Relaxed structures: P63mc BeO(10-10) on Pnnm RuSb2(010)

7 cells of BeO(10-10) on 4 of RuSb2(010), with [2-42-3] along [101]; the film is strained by −2.3% and −4.9% in the plane and +1.7% along its normal. The learned potential PET-MAD placed the film on the substrate, for up to three pairs of terminations. DFT then relaxed up to 6 Å on each side of the interface, with the rest of the substrate held and the rest of the film rigid, and the same atoms of each slab alone.

The interface (98 Be, 98 O, 28 Ru and 56 Sb atoms), relaxed in r2SCAN+rVV10:
280
Lattice="3.2012 5.9599 0 -9.6037 5.9599 0 0 0 53.76" pbc="T T F"
Sb -4.803 4.1 7.147
Sb -1.602 4.1 7.147
Sb 1.6 4.1 7.147
Sb -4.803 10.06 7.147
Ru -6.401 5.875 8.285
Ru -3.2 5.875 8.285
Ru 0.001 5.875 8.285
Ru -6.401 11.835 8.285
Sb -1.598 1.877 9.062
Sb -8 7.837 9.062
Sb -4.799 7.837 9.062
Sb -1.598 7.837 9.062
Sb -6.404 4.862 10.589
Sb -3.203 4.862 10.589
Sb -0.002 4.862 10.589
Sb -6.404 10.822 10.589
Ru -1.604 2.97 11.504
Ru -8.006 8.929 11.504
Ru -4.805 8.929 11.504
Ru -1.604 8.929 11.504
Sb 0 1.085 12.456
Sb -6.402 7.045 12.456
Sb -3.201 7.045 12.456
Sb 0 7.045 12.456
Sb -4.802 4.065 13.908
Sb -1.601 4.065 13.908
Sb 1.601 4.065 13.908
Sb -4.802 10.025 13.908
Ru 0 0 14.856
Ru -6.402 5.96 14.856
Ru -3.201 5.96 14.856
Ru 0 5.96 14.856
Sb -1.601 1.895 15.804
Sb -8.003 7.855 15.804
Sb -4.802 7.855 15.804
Sb -1.601 7.855 15.804
Sb -6.403 4.875 17.256
Sb -3.201 4.875 17.256
Sb 0 4.875 17.256
Sb -6.402 10.835 17.256
Ru -4.802 2.98 18.204
Ru -1.601 2.98 18.204
Ru 1.601 2.98 18.204
Ru -4.802 8.94 18.204
Sb 0 1.085 19.152
Sb -6.402 7.045 19.152
Sb -3.201 7.045 19.152
Sb 0 7.045 19.152
Sb -4.802 4.065 20.605
Sb -1.601 4.065 20.605
Sb 1.601 4.065 20.605
Sb -4.802 10.025 20.605
Ru 0 0 21.552
Ru -6.402 5.96 21.552
Ru -3.201 5.96 21.552
Ru 0 5.96 21.552
Sb -1.601 1.895 22.5
Sb -8.003 7.855 22.5
Sb -4.802 7.855 22.5
Sb -1.601 7.855 22.5
Sb -6.403 4.875 23.953
Sb -3.201 4.875 23.953
Sb 0 4.875 23.953
Sb -6.402 10.835 23.953
Ru -4.812 2.988 24.9
Ru -1.604 2.979 24.917
Ru 1.596 2.996 24.913
Ru -4.809 8.964 24.898
Sb -6.406 7.079 25.829
Sb -3.212 7.068 25.816
Sb -0.012 7.063 25.843
Sb -0.005 1.111 25.855
Sb -4.829 4.067 27.315
Sb 1.589 4.099 27.336
Sb -4.819 10.087 27.3
Sb -1.622 4.032 27.353
Ru -6.402 6.05 28.117
Ru -3.23 5.982 28.073
Ru -0.046 6.018 28.129
Ru -0.007 0.114 28.172
Sb -4.782 7.841 29.16
Sb -1.682 7.791 29.202
Sb -1.673 1.854 29.305
Sb -7.974 7.87 29.258
O 0.018 2.472 32.031
O -4.539 4.178 31.978
O -0.428 5.031 31.968
O -9.124 5.884 31.979
O -5.005 6.728 32.009
O -0.865 7.586 32.017
O -5.466 9.283 32.008
Be -2.598 1.935 32.137
Be 1.48 2.763 32.145
Be -3.106 4.479 32.237
Be 1.005 5.33 32.231
Be -7.69 6.189 32.233
Be -3.566 7.037 32.24
Be -4.03 9.583 32.237
Be -0.241 1.101 32.722
Be -0.694 3.665 32.709
Be -5.269 5.351 32.702
Be -1.139 6.212 32.708
Be -5.734 7.913 32.723
Be -1.595 8.77 32.713
Be -6.194 10.473 32.695
O -2.263 3.324 32.804
O 1.846 4.16 32.778
O -6.843 5.021 32.79
O -2.718 5.876 32.795
O 1.392 6.719 32.807
O -7.3 7.574 32.817
O -3.175 8.429 32.804
O 0.246 1.192 34.36
O -4.326 2.9 34.354
Be -2.765 3.221 34.4
O -0.209 3.754 34.354
Be 1.349 4.072 34.394
Be -7.344 4.93 34.408
O -4.782 5.452 34.352
Be -3.224 5.78 34.409
O -0.668 6.302 34.354
Be 0.89 6.633 34.4
Be -7.804 7.487 34.406
O -5.24 8.008 34.358
Be -3.682 8.335 34.412
O -5.699 10.564 34.35
O -2.042 2.044 35.189
Be -0.468 2.381 35.154
Be -5.038 4.082 35.156
O -2.499 4.599 35.187
Be -0.923 4.933 35.157
O 1.616 5.447 35.185
O -7.072 6.303 35.188
Be -5.498 6.636 35.156
O -2.955 7.154 35.189
Be -1.379 7.488 35.155
O -7.528 8.858 35.188
Be -5.956 9.194 35.156
O -3.413 9.709 35.188
Be -6.416 11.744 35.157
Be -2.538 1.952 36.743
O 0.011 2.476 36.725
O -4.563 4.179 36.725
Be -2.996 4.507 36.743
O -0.447 5.03 36.725
Be 1.12 5.358 36.743
O -9.136 5.881 36.725
Be -7.569 6.209 36.743
O -5.02 6.733 36.725
Be -3.453 7.061 36.743
O -0.904 7.584 36.725
Be -8.026 8.764 36.743
O -5.477 9.287 36.725
Be -3.91 9.615 36.743
Be -0.252 1.101 37.539
Be -0.709 3.656 37.539
Be -5.283 5.358 37.539
Be -1.167 6.21 37.539
Be -5.74 7.913 37.539
Be -1.624 8.764 37.539
Be -6.197 10.467 37.539
O -2.277 3.327 37.558
O 1.839 4.178 37.558
O -6.85 5.029 37.558
O -2.734 5.881 37.558
O 1.382 6.732 37.558
O -7.307 7.584 37.558
O -3.191 8.435 37.558
O 0.239 1.199 39.093
O -4.334 2.901 39.093
Be -2.767 3.229 39.112
O -0.218 3.753 39.093
Be 1.349 4.081 39.112
Be -7.34 4.932 39.112
O -4.791 5.456 39.093
Be -3.224 5.784 39.112
O -0.675 6.307 39.093
Be 0.892 6.635 39.112
Be -7.797 7.487 39.112
O -5.249 8.01 39.093
Be -3.682 8.338 39.112
O -5.706 10.564 39.093
O -2.048 2.05 39.927
Be -0.481 2.378 39.908
Be -5.054 4.081 39.908
O -2.505 4.604 39.927
Be -0.938 4.933 39.908
O 1.611 5.455 39.927
O -7.079 6.306 39.927
Be -5.511 6.636 39.908
O -2.963 7.158 39.927
Be -1.395 7.487 39.908
O -7.536 8.861 39.927
Be -5.969 9.19 39.908
O -3.42 9.712 39.927
Be -6.426 11.744 39.908
Be -2.538 1.952 41.481
O 0.011 2.476 41.462
O -4.563 4.179 41.462
Be -2.996 4.507 41.481
O -0.447 5.03 41.462
Be 1.12 5.358 41.481
O -9.136 5.881 41.462
Be -7.569 6.209 41.481
O -5.02 6.733 41.462
Be -3.453 7.061 41.481
O -0.904 7.584 41.462
Be -8.026 8.764 41.481
O -5.477 9.287 41.462
Be -3.91 9.615 41.481
Be -0.252 1.101 42.277
O -2.277 3.327 42.296
Be -0.709 3.656 42.277
O 1.839 4.178 42.296
O -6.85 5.029 42.296
Be -5.283 5.358 42.277
O -2.734 5.881 42.296
Be -1.167 6.21 42.277
O 1.382 6.732 42.296
O -7.307 7.584 42.296
Be -5.74 7.913 42.277
O -3.191 8.435 42.296
Be -1.624 8.764 42.277
Be -6.197 10.467 42.277
O 0.242 1.197 43.827
O -4.331 2.9 43.827
O -0.215 3.752 43.827
O -4.788 5.454 43.827
O -0.672 6.306 43.827
O -5.245 8.009 43.827
O -5.703 10.563 43.827
Be -2.76 3.233 43.859
Be 1.356 4.084 43.859
Be -7.333 4.936 43.859
Be -3.217 5.787 43.859
Be 0.899 6.639 43.859
Be -7.79 7.49 43.859
Be -3.674 8.341 43.859
Be -0.493 2.377 44.598
Be -5.067 4.08 44.598
Be -0.951 4.931 44.598
Be -5.524 6.634 44.598
Be -1.408 7.485 44.598
Be -5.981 9.188 44.598
Be -6.438 11.742 44.598
O -2.046 2.05 44.658
O -2.504 4.604 44.658
O 1.612 5.455 44.658
O -7.077 6.307 44.658
O -2.961 7.158 44.658
O -7.534 8.861 44.658
O -3.418 9.713 44.658
O 0.016 2.472 46.201
O -4.557 4.175 46.201
O -0.441 5.027 46.201
O -9.13 5.878 46.201
O -5.014 6.729 46.201
O -0.898 7.581 46.201
O -5.472 9.284 46.201
Be -2.532 1.957 46.311
Be -2.989 4.512 46.311
Be 1.127 5.363 46.311
Be -7.563 6.214 46.311
Be -3.447 7.066 46.311
Be -8.02 8.769 46.311
Be -3.904 9.62 46.311
Be -0.383 1.077 46.75
Be -0.841 3.631 46.75
Be -5.414 5.334 46.75
Be -1.298 6.186 46.75
Be -5.871 7.888 46.75
Be -1.755 8.74 46.75
Be -6.329 10.443 46.75
O -2.267 3.328 47.018
O 1.849 4.179 47.018
O -6.84 5.031 47.018
O -2.725 5.882 47.018
O 1.391 6.734 47.018
O -7.298 7.585 47.018
O -3.182 8.436 47.018

The strained slab of P63mc BeO(10-10) alone (98 Be and 98 O atoms), relaxed in r2SCAN+rVV10:
196
Lattice="3.2012 5.9599 0 -9.6037 5.9599 0 0 0 28.8" pbc="T T F"
O -0.044 2.631 6.878
O -4.617 4.334 6.878
O -0.501 5.186 6.878
O -9.19 6.037 6.878
O -5.074 6.888 6.878
O -0.959 7.74 6.878
O -5.532 9.443 6.878
Be -2.733 2.081 7.136
Be 1.383 2.933 7.136
Be -3.191 4.636 7.136
Be 0.925 5.487 7.136
Be -7.764 6.338 7.136
Be -3.648 7.19 7.136
Be -4.105 9.744 7.136
Be -0.31 1.261 7.58
Be -0.767 3.815 7.58
Be -5.341 5.518 7.58
Be -1.225 6.369 7.58
Be -5.798 8.072 7.58
Be -1.682 8.924 7.58
Be -6.255 10.627 7.58
O -2.338 3.476 7.692
O 1.778 4.328 7.692
O -6.911 5.179 7.692
O -2.795 6.03 7.692
O 1.321 6.882 7.692
O -7.368 7.733 7.692
O -3.252 8.585 7.692
O 0.178 1.352 9.244
O -4.396 3.055 9.244
O -0.28 3.906 9.244
O -4.853 5.609 9.244
O -0.737 6.461 9.244
O -5.31 8.164 9.244
O -5.768 10.718 9.244
Be -2.839 3.382 9.301
Be 1.277 4.233 9.301
Be -7.412 5.085 9.301
Be -3.297 5.936 9.301
Be 0.82 6.787 9.301
Be -7.87 7.639 9.301
Be -3.754 8.49 9.301
Be -0.533 2.536 10.046
Be -5.106 4.239 10.046
Be -0.99 5.09 10.046
Be 3.126 5.942 10.046
Be -5.563 6.793 10.046
Be -1.448 7.644 10.046
Be -6.021 9.348 10.046
O -2.108 2.202 10.078
O -2.565 4.756 10.078
O 1.551 5.608 10.078
O -7.138 6.459 10.078
O -3.022 7.31 10.078
O -7.596 9.013 10.078
O -3.48 9.864 10.078
Be -2.6 2.106 11.633
O -0.052 2.63 11.615
Be 1.515 2.958 11.633
O -4.625 4.332 11.615
Be -3.058 4.66 11.633
O -0.509 5.184 11.615
Be 1.058 5.512 11.633
O -9.198 6.035 11.615
Be -7.631 6.363 11.633
O -5.082 6.887 11.615
Be -3.515 7.215 11.633
O -0.966 7.738 11.615
O -5.54 9.441 11.615
Be -3.972 9.769 11.633
Be -0.314 1.255 12.43
O -2.339 3.48 12.449
Be -0.772 3.809 12.43
O 1.777 4.332 12.449
O -6.912 5.183 12.449
Be -5.345 5.512 12.43
O -2.796 6.035 12.449
Be -1.229 6.364 12.43
O 1.32 6.886 12.449
O -7.37 7.737 12.449
Be -5.802 8.066 12.43
O -3.254 8.589 12.449
Be -1.686 8.918 12.43
Be -6.26 10.621 12.43
O 0.177 1.352 13.984
O -4.396 3.055 13.984
Be -2.829 3.383 14.002
O -0.28 3.907 13.984
Be 1.287 4.235 14.002
Be -7.402 5.086 14.002
O -4.854 5.609 13.984
Be -3.287 5.938 14.002
O -0.738 6.461 13.984
Be 0.829 6.789 14.002
Be -7.86 7.64 14.002
O -5.311 8.164 13.984
Be -3.744 8.492 14.002
O -5.768 10.718 13.984
O -2.11 2.203 14.817
Be -0.543 2.532 14.799
Be -5.116 4.235 14.799
O -2.568 4.758 14.817
Be -1 5.087 14.799
O 1.548 5.609 14.817
Be 3.116 5.938 14.799
O -7.141 6.46 14.817
Be -5.574 6.789 14.799
O -3.025 7.312 14.817
Be -1.458 7.641 14.799
O -7.598 9.014 14.817
Be -6.031 9.344 14.799
O -3.482 9.866 14.817
Be -2.6 2.106 16.371
O -0.052 2.63 16.353
Be 1.515 2.958 16.371
O -4.625 4.332 16.353
Be -3.058 4.66 16.371
O -0.509 5.184 16.353
Be 1.058 5.512 16.371
O -9.198 6.035 16.353
Be -7.631 6.363 16.371
O -5.082 6.887 16.353
Be -3.515 7.215 16.371
O -0.966 7.738 16.353
O -5.54 9.441 16.353
Be -3.972 9.769 16.371
Be -0.314 1.255 17.168
O -2.339 3.48 17.186
Be -0.772 3.809 17.168
O 1.777 4.332 17.186
O -6.912 5.183 17.186
Be -5.345 5.512 17.168
O -2.796 6.035 17.186
Be -1.229 6.364 17.168
O 1.32 6.886 17.186
O -7.37 7.737 17.186
Be -5.802 8.066 17.168
O -3.254 8.589 17.186
Be -1.686 8.918 17.168
Be -6.26 10.621 17.168
O 0.18 1.351 18.717
O -4.393 3.054 18.717
Be -2.822 3.387 18.749
O -0.277 3.905 18.717
Be 1.294 4.238 18.749
Be -7.395 5.09 18.749
O -4.85 5.608 18.717
Be -3.28 5.941 18.749
O -0.734 6.46 18.717
Be 0.836 6.793 18.749
Be -7.853 7.644 18.749
O -5.308 8.162 18.717
Be -3.737 8.495 18.749
O -5.765 10.717 18.717
O -2.109 2.204 19.549
Be -0.556 2.53 19.488
Be -5.129 4.233 19.488
O -2.566 4.758 19.549
Be -1.013 5.085 19.488
O 1.55 5.609 19.549
Be 3.103 5.936 19.488
O -7.139 6.461 19.549
Be -5.586 6.788 19.488
O -3.023 7.312 19.549
Be -1.47 7.639 19.488
O -7.597 9.015 19.549
Be -6.043 9.342 19.488
O -3.481 9.866 19.549
O -0.046 2.626 21.092
O -4.619 4.329 21.092
O -0.503 5.18 21.092
O -9.192 6.032 21.092
O -5.077 6.883 21.092
O -0.961 7.735 21.092
O -5.534 9.438 21.092
Be -2.594 2.111 21.202
Be 1.522 2.963 21.202
Be -3.052 4.665 21.202
Be 1.064 5.517 21.202
Be -7.625 6.368 21.202
Be -3.509 7.22 21.202
Be -3.966 9.774 21.202
Be -0.446 1.231 21.64
Be -0.903 3.785 21.64
Be -5.476 5.488 21.64
Be -1.36 6.339 21.64
Be -5.934 8.042 21.64
Be -1.818 8.894 21.64
Be -6.391 10.597 21.64
O -2.33 3.482 21.909
O 1.786 4.333 21.909
O -6.903 5.185 21.909
O -2.787 6.036 21.909
O 1.329 6.887 21.909
O -7.36 7.739 21.909
O -3.244 8.59 21.909
